Relaxed crystal structures

NaAu3Zn2 (P6/mmm), relaxed in PBE:
{"group": "P6/mmm", "cell": {"a": 5.733, "c": 4.196}, "sites": [["Na", "1a", 0, 0, 0], ["Zn", "2c", "1/3", "2/3", 0], ["Au", "3g", 0.5, 0, 0.5]]}

NaAu3Si2 (P6/mmm), relaxed in PBE:
{"group": "P6/mmm", "cell": {"a": 6.098, "c": 3.766}, "sites": [["Na", "1a", 0, 0, 0], ["Si", "2c", "1/3", "2/3", 0], ["Au", "3g", 0.5, 0, 0.5]]}

NaAu3Ga2 (P6/mmm), relaxed in PBE:
{"group": "P6/mmm", "cell": {"a": 5.853, "c": 4.147}, "sites": [["Na", "1a", 0, 0, 0], ["Ga", "2c", "1/3", "2/3", 0], ["Au", "3g", 0.5, 0, 0.5]]}

Na2Au3Zn14 (R-3m), relaxed in r2SCAN:
{"group": "R-3m", "cell": {"a": 9.031, "c": 13.226}, "sites": [["Na", "6c", 0, 0, 0.3357], ["Zn", "6c", 0, 0, 0.0976], ["Au", "9d", 0.5, 0, 0.5], ["Zn", "18f", 0.3052, 0, 0], ["Zn", "18h", 0.4943, 0.5057, 0.1512]]}

Na2Au6Zn11 (R-3m), relaxed in r2SCAN:
{"group": "R-3m", "cell": {"a": 9.269, "c": 12.887}, "sites": [["Na", "6c", 0, 0, 0.3581], ["Zn", "6c", 0, 0, 0.0999], ["Zn", "9d", 0.5, 0, 0.5], ["Zn", "18f", 0.2919, 0, 0], ["Au", "18h", 0.5095, 0.4905, 0.1422]]}

Na2Au9Zn8 (R-3m), relaxed in r2SCAN:
{"group": "R-3m", "cell": {"a": 9.548, "c": 12.817}, "sites": [["Na", "6c", 0, 0, 0.3506], ["Zn", "6c", 0, 0, 0.1012], ["Au", "9d", 0.5, 0, 0.5], ["Zn", "18f", 0.2913, 0, 0], ["Au", "18h", 0.4966, 0.5034, 0.1379]]}

NaAu3Al2 (P6/mmm), relaxed in PBE:
{"group": "P6/mmm", "cell": {"a": 5.784, "c": 4.129}, "sites": [["Na", "1a", 0, 0, 0], ["Al", "2c", "1/3", "2/3", 0], ["Au", "3g", 0.5, 0, 0.5]]}

Na2Cu11Au6 (R-3m), relaxed in r2SCAN:
{"group": "R-3m", "cell": {"a": 9.045, "c": 12.25}, "sites": [["Na", "6c", 0, 0, 0.3533], ["Cu", "6c", 0, 0, 0.0971], ["Cu", "9d", 0.5, 0, 0.5], ["Cu", "18f", 0.273, 0, 0], ["Au", "18h", 0.5091, 0.4909, 0.137]]}

Na2Au8Zn9 (R-3m), relaxed in r2SCAN:
{"group": "R-3m", "cell": {"a": 9.307, "c": 12.939}, "sites": [["Na", "6c", 0, 0, 0.3529], ["Au", "6c", 0, 0, 0.1067], ["Zn", "9d", 0.5, 0, 0.5], ["Zn", "18f", 0.287, 0, 0], ["Au", "18h", 0.5026, 0.4974, 0.1353]]}

Na2Au3Cd14 (R-3m), relaxed in PBE:
{"group": "R-3m", "cell": {"a": 10.093, "c": 14.813}, "sites": [["Na", "6c", 0, 0, 0.339], ["Cd", "6c", 0, 0, 0.1051], ["Au", "9d", 0.5, 0, 0.5], ["Cd", "18f", 0.3016, 0, 0], ["Cd", "18h", 0.4996, 0.5004, 0.1482]]}

Na2Au3Cd14 (R-3m), relaxed in r2SCAN:
{"group": "R-3m", "cell": {"a": 9.952, "c": 14.596}, "sites": [["Na", "6c", 0, 0, 0.3388], ["Cd", "6c", 0, 0, 0.1052], ["Au", "9d", 0.5, 0, 0.5], ["Cd", "18f", 0.3018, 0, 0], ["Cd", "18h", 0.4992, 0.5008, 0.1487]]}
